Relaxed surfaces of ZnMg15O16 (F-43m)

Miller indices refer to the conventional cell with roughly a = 10.6 Å. A slab's termination, or an adsorbate's site, needn't be the most stable one. Unless it was free, the lattice is the bulk crystal's, which may come from another functional.

A (211) slab (75 Mg, 80 O and 5 Zn atoms), relaxed in r2SCAN with the first 64 atoms held:
160
Lattice="7.5351 0 0 0 18.4571 0 0 0 25.2054" pbc="T T F"
Mg 1.89 3.081 10.775
Mg 5.645 3.081 10.775
Mg 1.868 7.678 10.762
Mg 5.667 7.678 10.762
Mg 1.878 12.3 10.768
Mg 5.657 12.3 10.768
Mg 1.899 16.932 10.78
Mg 5.636 16.932 10.78
O 2.169 0.652 10.936
O 5.366 0.652 10.936
O 2.186 5.26 10.946
O 5.349 5.26 10.946
O 2.177 9.878 10.941
O 5.358 9.878 10.941
O 2.184 14.489 10.945
O 5.351 14.489 10.945
O 0 2.185 11.512
O 0 6.805 11.529
O 0 11.412 11.51
O 0 16.03 11.52
Mg 0 4.627 11.841
Zn 3.768 0 11.859
O 3.768 2.677 11.859
Mg 3.768 4.614 11.859
O 3.768 7.281 11.859
Mg 0 9.234 11.852
Mg 3.768 9.229 11.859
O 3.768 11.903 11.859
Mg 0 13.83 11.877
Mg 3.768 13.843 11.859
O 3.768 16.5 11.859
Mg 0 18.452 11.866
Mg 1.899 1.526 12.938
Mg 5.636 1.526 12.938
Mg 1.89 6.147 12.943
Mg 5.645 6.147 12.943
Mg 1.878 15.386 12.95
Mg 5.657 15.386 12.95
Mg 1.868 10.779 12.955
Mg 5.667 10.779 12.955
O 1.59 3.725 13.116
O 5.945 3.725 13.116
O 1.584 8.337 13.12
O 5.951 8.337 13.12
O 1.598 12.957 13.111
O 5.937 12.957 13.111
O 1.582 17.565 13.121
O 5.953 17.565 13.121
O 3.768 0.652 13.704
O 3.768 5.26 13.686
O 3.768 9.878 13.695
O 3.768 14.489 13.688
O 0 1.129 14.034
Mg 0 3.076 14.034
Mg 3.768 3.081 14.027
O 0 5.751 14.034
Mg 0 7.69 14.034
O 0 10.348 14.034
Zn 0 12.305 14.034
Mg 3.768 12.3 14.041
O 0 14.981 14.034
Mg 0 16.919 14.034
Mg 3.768 16.932 14.016
Mg 3.768 7.678 14.052
O 1.866 3.345 6.791
O 5.669 3.345 6.791
Mg 1.9 1.263 6.935
Mg 5.635 1.263 6.935
Mg 1.912 5.472 6.88
Mg 5.623 5.472 6.88
O 1.886 7.664 6.884
O 5.649 7.664 6.884
Mg 1.879 15.55 6.893
Mg 5.656 15.55 6.893
O 1.797 17.561 6.856
O 5.738 17.561 6.856
Mg 0 7.552 7.314
O 3.768 15.303 7.315
Mg 3.768 3.362 7.514
O 3.768 5.455 7.474
O 0 5.558 7.509
Mg 3.768 7.601 7.462
O 3.768 1.127 7.604
Mg 0 3.408 7.561
Zn 3.768 12.216 7.608
Mg 3.768 17.48 7.575
Mg 0 17.753 7.622
O 0 1.316 7.695
O 0 14.914 7.726
Mg 1.844 9.644 7.845
Mg 5.691 9.644 7.845
Mg 0 12.778 7.835
O 3.768 10.068 7.865
O 0 9.032 8.591
O 1.393 11.606 8.627
O 6.142 11.606 8.627
O 3.768 3.259 9.435
O 3.768 7.576 9.37
O 3.768 12.741 9.439
Mg 3.768 14.867 9.424
O 3.768 16.979 9.423
Zn 0 5.593 9.55
O 0 3.642 9.561
Mg 3.768 5.596 9.564
Mg 0 10.677 9.613
Mg 0 15.495 9.628
O 0 17.589 9.587
Mg 3.768 1.232 9.69
Mg 0 1.267 9.688
Mg 3.768 10.712 9.785
Mg 1.845 4.551 15.112
Mg 5.69 4.551 15.112
O 2.171 6.647 15.135
O 5.364 6.647 15.135
O 2.253 11.714 15.193
O 5.282 11.714 15.193
O 2.161 16.392 15.241
O 5.374 16.392 15.241
O 2.192 2.352 15.304
O 5.343 2.352 15.304
Mg 2.281 9.798 15.32
Mg 5.254 9.798 15.32
Mg 1.881 14.433 15.256
Mg 5.654 14.433 15.256
Mg 2.194 0.171 15.374
Mg 5.341 0.171 15.374
O 0 3.942 16.035
Mg 0 1.836 16.146
Zn 3.768 6.151 16.059
O 3.768 8.586 16.098
O 0 8.053 16.317
O 3.768 4.308 16.356
O 3.768 0.188 16.495
Mg 3.768 2.111 16.736
O 0.758 0.112 16.807
O 6.777 0.112 16.807
Mg 0 5.912 16.754
Mg 1.873 7.741 16.896
Mg 5.662 7.741 16.896
Mg 1.941 12.01 17.137
Mg 5.595 12.01 17.137
O 1.918 13.985 17.089
O 5.617 13.985 17.089
Mg 1.898 16.451 17.344
Mg 5.638 16.451 17.344
O 1.9 9.757 17.39
O 5.635 9.757 17.39
Mg 0 9.967 17.404
O 0 11.952 17.602
Mg 0 14.022 17.742
O 1.691 5.993 17.772
O 5.844 5.993 17.772
Mg 3.768 10.059 17.82
O 0 15.931 17.806
Mg 3.768 14.065 17.888
Mg 2.441 4.294 18.017
Mg 5.094 4.294 18.017
O 3.768 11.989 18.001
O 3.768 15.991 18.03
O 3.768 3.056 18.57

A (110) slab (45 Mg, 48 O and 3 Zn atoms), relaxed in r2SCAN with the first 40 atoms held:
96
Lattice="7.5351 0 0 0 10.6562 0 0 0 25.6104" pbc="T T F"
Mg 1.868 0 10.937
Mg 5.667 0 10.937
Mg 1.878 2.664 10.915
Mg 5.657 2.664 10.915
Mg 1.899 5.328 10.906
Mg 5.636 5.328 10.906
Mg 1.89 7.992 10.928
Mg 5.645 7.992 10.928
O 3.768 1.544 11.221
O 0 4.204 11.215
O 3.768 6.874 11.223
O 0 9.526 11.207
Zn 0 0 12.805
O 1.598 1.13 12.805
O 5.937 1.13 12.805
Mg 0 2.642 12.805
Mg 3.768 2.664 12.805
O 2.184 3.784 12.805
O 5.351 3.784 12.805
Mg 0 5.328 12.805
Mg 3.768 5.337 12.805
O 1.59 6.452 12.805
O 5.945 6.452 12.805
Mg 0 8.014 12.805
Mg 3.768 7.992 12.805
O 2.186 9.111 12.805
O 5.349 9.111 12.805
Mg 3.768 10.648 12.805
O 3.768 1.544 14.389
O 0 4.204 14.395
O 3.768 6.874 14.387
O 0 9.526 14.403
Mg 1.868 0 14.674
Mg 5.667 0 14.674
Mg 1.878 2.664 14.695
Mg 5.657 2.664 14.695
Mg 1.899 5.328 14.704
Mg 5.636 5.328 14.704
Mg 1.89 7.992 14.683
Mg 5.645 7.992 14.683
O 3.768 3.252 6.773
Mg 2.243 1.899 7.169
Mg 5.293 1.899 7.169
O 0 2.13 7.332
O 3.768 0.488 7.439
O 0 7.282 7.447
Mg 1.756 6.543 7.474
Mg 5.779 6.543 7.474
Mg 3.768 9.353 8.607
Mg 3.768 3.742 8.66
Mg 0 3.521 8.77
O 1.509 5.104 8.801
O 6.026 5.104 8.801
O 2.406 7.716 8.829
O 5.129 7.716 8.829
Mg 0 9.005 8.763
Mg 0 0.911 8.894
O 1.491 10.281 9.004
O 6.044 10.281 9.004
O 2.254 2.46 9.065
O 5.281 2.46 9.065
Mg 0 6.208 9.14
Mg 3.768 1.147 9.285
Zn 3.768 6.444 9.352
O 3.768 4.564 10.497
O 3.768 9.764 10.608
O 0 1.774 10.662
O 0 7.074 10.752
O 0 1.774 14.949
O 0 7.074 14.858
O 3.768 9.764 15.003
O 3.768 4.564 15.113
Mg 3.768 1.147 16.326
Zn 3.768 6.444 16.259
O 2.254 2.46 16.545
O 5.281 2.46 16.545
Mg 0 6.208 16.471
O 1.491 10.281 16.606
O 6.044 10.281 16.606
Mg 0 0.911 16.717
Mg 0 3.521 16.84
O 1.509 5.104 16.809
O 6.026 5.104 16.809
O 2.406 7.716 16.782
O 5.129 7.716 16.782
Mg 0 9.005 16.848
Mg 3.768 3.742 16.951
Mg 3.768 9.353 17.003
Mg 1.756 6.543 18.137
Mg 5.779 6.543 18.137
O 3.768 0.488 18.171
O 0 7.282 18.163
O 0 2.13 18.278
Mg 2.243 1.899 18.441
Mg 5.293 1.899 18.441
O 3.768 3.252 18.837

A (211) slab (75 Mg, 80 O and 5 Zn atoms), relaxed in r2SCAN with the first 64 atoms held:
160
Lattice="7.5351 0 0 0 18.4571 0 0 0 24.1349" pbc="T T F"
O 3.768 2.185 10.085
O 3.768 6.805 10.102
O 3.768 11.412 10.083
O 3.768 16.03 10.093
Zn 0 0 10.432
O 0 2.677 10.432
Mg 0 4.614 10.432
Mg 3.768 4.627 10.414
O 0 7.281 10.432
Mg 0 9.229 10.432
Mg 3.768 9.234 10.425
O 0 11.903 10.432
Mg 0 13.843 10.432
Mg 3.768 13.83 10.449
O 0 16.5 10.432
Mg 3.768 18.452 10.439
Mg 1.868 1.526 11.51
Mg 5.667 1.526 11.51
Mg 1.878 6.147 11.516
Mg 5.657 6.147 11.516
Mg 1.899 10.779 11.528
Mg 5.636 10.779 11.528
Mg 1.89 15.386 11.523
Mg 5.645 15.386 11.523
O 2.177 3.725 11.689
O 5.358 3.725 11.689
O 2.184 8.337 11.692
O 5.351 8.337 11.692
O 2.169 12.957 11.684
O 5.366 12.957 11.684
O 2.186 17.565 11.693
O 5.349 17.565 11.693
O 0 0.652 12.277
O 0 5.26 12.258
O 0 9.878 12.268
O 0 14.489 12.26
O 3.768 1.129 12.607
Mg 0 3.081 12.6
Mg 3.768 3.076 12.607
O 3.768 5.751 12.607
Mg 0 7.678 12.625
Mg 3.768 7.69 12.607
O 3.768 10.348 12.607
Mg 0 12.3 12.614
Zn 3.768 12.305 12.607
O 3.768 14.981 12.607
Mg 0 16.932 12.589
Mg 3.768 16.919 12.607
Mg 1.868 4.627 13.703
Mg 5.667 4.627 13.703
Mg 1.878 9.234 13.698
Mg 5.657 9.234 13.698
Mg 1.899 13.83 13.686
Mg 5.636 13.83 13.686
Mg 1.89 18.452 13.691
Mg 5.645 18.452 13.691
O 1.584 2.185 13.868
O 5.951 2.185 13.868
O 1.598 6.805 13.859
O 5.937 6.805 13.859
O 1.582 11.412 13.869
O 5.953 11.412 13.869
O 1.59 16.03 13.864
O 5.945 16.03 13.864
O 0 5.474 6.737
O 0 14.708 6.736
O 0 0.374 6.784
Mg 0 2.334 6.816
Mg 0 7.445 6.787
O 0 9.575 6.785
Mg 0 11.549 6.804
Mg 0 16.677 6.819
O 3.768 0.819 6.896
O 3.768 10.119 6.862
Mg 3.768 2.781 7.007
O 3.768 4.912 7.032
Mg 3.768 12.072 6.966
O 3.768 14.187 7.017
Zn 3.768 6.865 7.228
Mg 3.768 16.148 7.179
O 1.747 2.878 7.429
O 5.788 2.878 7.429
O 1.969 7.501 7.441
O 5.566 7.501 7.441
Mg 1.998 9.584 7.445
Mg 5.537 9.584 7.445
O 1.738 12.119 7.416
O 5.798 12.119 7.416
Mg 1.964 0.36 7.468
Mg 5.571 0.36 7.468
Mg 1.732 4.968 7.472
Mg 5.803 4.968 7.472
Mg 1.722 14.204 7.488
Mg 5.813 14.204 7.488
O 1.943 16.742 7.469
O 5.592 16.742 7.469
Mg 1.857 2.765 9.385
Mg 5.678 2.765 9.385
Mg 1.871 7.402 9.401
Mg 5.664 7.402 9.401
Mg 1.855 11.959 9.358
Mg 5.68 11.959 9.358
Mg 1.848 16.649 9.416
Mg 5.687 16.649 9.416
O 1.778 0.464 9.504
O 5.757 0.464 9.504
O 1.754 5.077 9.5
O 5.781 5.077 9.5
O 1.775 9.669 9.484
O 5.76 9.669 9.484
O 1.752 14.302 9.516
O 5.783 14.302 9.516
O 3.768 8.594 14.531
O 3.768 4.03 14.558
O 3.768 13.301 14.603
O 3.768 17.878 14.563
Mg 3.768 1.887 14.69
O 0 4.324 14.745
Mg 3.768 6.497 14.669
O 0 8.992 14.732
Mg 3.768 11.202 14.67
Mg 3.768 15.73 14.71
O 0 18.221 14.747
O 0 13.577 14.763
Mg 0 1.811 14.906
Zn 0 6.425 14.91
Mg 0 11.038 14.912
Mg 0 15.609 14.889
Mg 3.768 4.243 16.618
O 3.768 6.339 16.613
Mg 3.768 8.84 16.585
O 3.768 10.925 16.603
O 3.768 1.848 16.657
Mg 0 4.304 16.744
Mg 0 8.831 16.724
Mg 3.768 13.419 16.685
O 3.768 15.484 16.656
Mg 0 18.09 16.729
Zn 3.768 18.125 16.678
Mg 0 13.423 16.776
O 0 1.8 16.887
O 0 6.431 16.892
O 0 10.976 16.873
O 0 15.667 16.872
Mg 1.899 2.1 17.289
Mg 5.636 2.1 17.289
O 1.909 4.103 17.328
O 5.626 4.103 17.328
Mg 1.918 6.636 17.268
Mg 5.617 6.636 17.268
O 1.927 8.653 17.308
O 5.608 8.653 17.308
Mg 1.907 11.177 17.296
Mg 5.628 11.177 17.296
Mg 1.925 15.885 17.268
Mg 5.61 15.885 17.268
O 1.941 17.893 17.314
O 5.594 17.893 17.314
O 1.911 13.187 17.351
O 5.624 13.187 17.351

A (100) slab (30 Mg, 32 O and 2 Zn atoms), relaxed in r2SCAN with the first 24 atoms held:
64
Lattice="7.5351 0 0 0 7.5351 0 0 0 24.9818" pbc="T T F"
Zn 0 0 11.364
Mg 3.768 0 11.372
Mg 1.868 1.868 11.364
Mg 5.667 1.868 11.364
Mg 0 3.768 11.355
Mg 3.768 3.768 11.364
Mg 1.868 5.667 11.364
Mg 5.667 5.667 11.364
O 0 1.598 12.494
O 3.768 2.177 12.488
O 3.768 5.358 12.488
O 0 5.937 12.494
O 2.186 0 12.909
O 5.349 0 12.909
O 1.584 3.768 12.908
O 5.951 3.768 12.908
Mg 0 0 14.006
Mg 3.768 0 14.028
Mg 1.89 1.878 14.028
Mg 5.645 1.878 14.028
Mg 0 3.768 14.028
Mg 3.768 3.768 14.049
Mg 1.89 5.657 14.028
Mg 5.645 5.657 14.028
Mg 3.768 1.557 7.477
O 1.871 1.769 7.488
O 5.664 1.769 7.488
Mg 0 1.578 7.642
Mg 3.768 5.28 7.749
O 3.768 7.187 7.888
O 1.859 5.095 7.989
O 5.676 5.095 7.989
O 0 7.293 8.061
Mg 0 5.446 8.351
Mg 1.909 7.337 8.42
Mg 5.626 7.337 8.42
O 3.768 3.217 8.739
Mg 1.786 3.288 8.794
Mg 5.749 3.288 8.794
O 0 2.528 9.556
O 3.768 2.078 9.702
O 0 5.619 10.321
O 2.037 -0.001 10.503
O 5.499 -0.001 10.503
O 2.009 3.819 10.663
O 5.526 3.819 10.663
O 0 1.803 14.998
O 3.768 2.077 15.118
O 3.768 6.122 15.222
O 1.694 4.472 15.728
O 5.841 4.472 15.728
O 0 6.622 15.902
Mg 2.299 6.352 16.642
Mg 5.236 6.352 16.642
Mg 0 4.704 16.675
Mg 0 0.913 16.874
Mg 1.93 2.762 16.865
Mg 5.605 2.762 16.865
O 2.02 0.773 17.195
O 5.516 0.773 17.195
O 0 2.925 17.477
Mg 3.768 0.648 18.033
O 3.768 6.193 18.036
Zn 3.768 4.307 18.36

A (111) slab (30 Mg, 32 O and 2 Zn atoms), relaxed in r2SCAN with the first 24 atoms held:
64
Lattice="7.5351 0 0 -3.7675 6.5256 0 0 0 26.134" pbc="T T F"
Mg 0 2.157 10.895
Mg 3.768 2.175 10.882
Mg -1.899 5.447 10.895
Mg 1.899 5.447 10.895
O 0 4.35 11.291
O 1.598 0.923 11.768
O 5.937 0.923 11.768
O 3.768 4.68 11.768
Zn 0 0 12.42
Mg -1.878 3.266 12.425
Mg 1.878 3.266 12.425
Mg 0 6.518 12.425
O 3.768 2.175 12.822
O 0 2.524 13.312
O -1.582 5.264 13.312
O 1.582 5.264 13.312
Mg 1.868 1.079 13.946
Mg 5.667 1.079 13.946
Mg 3.768 4.368 13.946
Mg 0 4.35 13.958
O 0 0 14.377
O 3.768 0.339 14.847
O 2.177 3.093 14.847
O 5.358 3.093 14.847
Mg 0 0 6.801
O 1.806 1.043 6.983
O 5.729 1.043 6.983
O 3.768 4.44 6.983
Mg 3.768 0.41 7.466
Mg 2.239 3.058 7.466
Mg 5.297 3.058 7.466
O 3.768 2.175 8.492
O 0 2.47 8.694
O -1.628 5.29 8.694
O 1.628 5.29 8.694
Mg 1.595 0.921 9.001
Mg 5.94 0.921 9.001
Mg 3.768 4.684 9.001
Mg 0 4.35 9.268
O 0 0 9.731
O 3.768 0.212 10.47
O 2.067 3.157 10.47
O 5.468 3.157 10.47
Mg 0 2.18 15.289
Mg -1.879 5.435 15.289
Mg 1.879 5.435 15.289
Mg 3.768 2.175 15.711
O 0 4.35 15.903
O 1.617 0.933 16.383
O 5.918 0.933 16.383
O 3.768 4.659 16.383
Mg 0 0 16.761
Mg -1.569 3.445 17.019
Mg 1.569 3.445 17.019
Mg 0 6.162 17.019
O 3.768 2.175 17.934
O 0 2.617 18.059
O -1.501 5.217 18.059
O 1.501 5.217 18.059
Mg 1.651 0.953 18.462
Mg 5.884 0.953 18.462
Mg 3.768 4.619 18.462
O 0 0 18.784
Zn 0 4.35 19.189
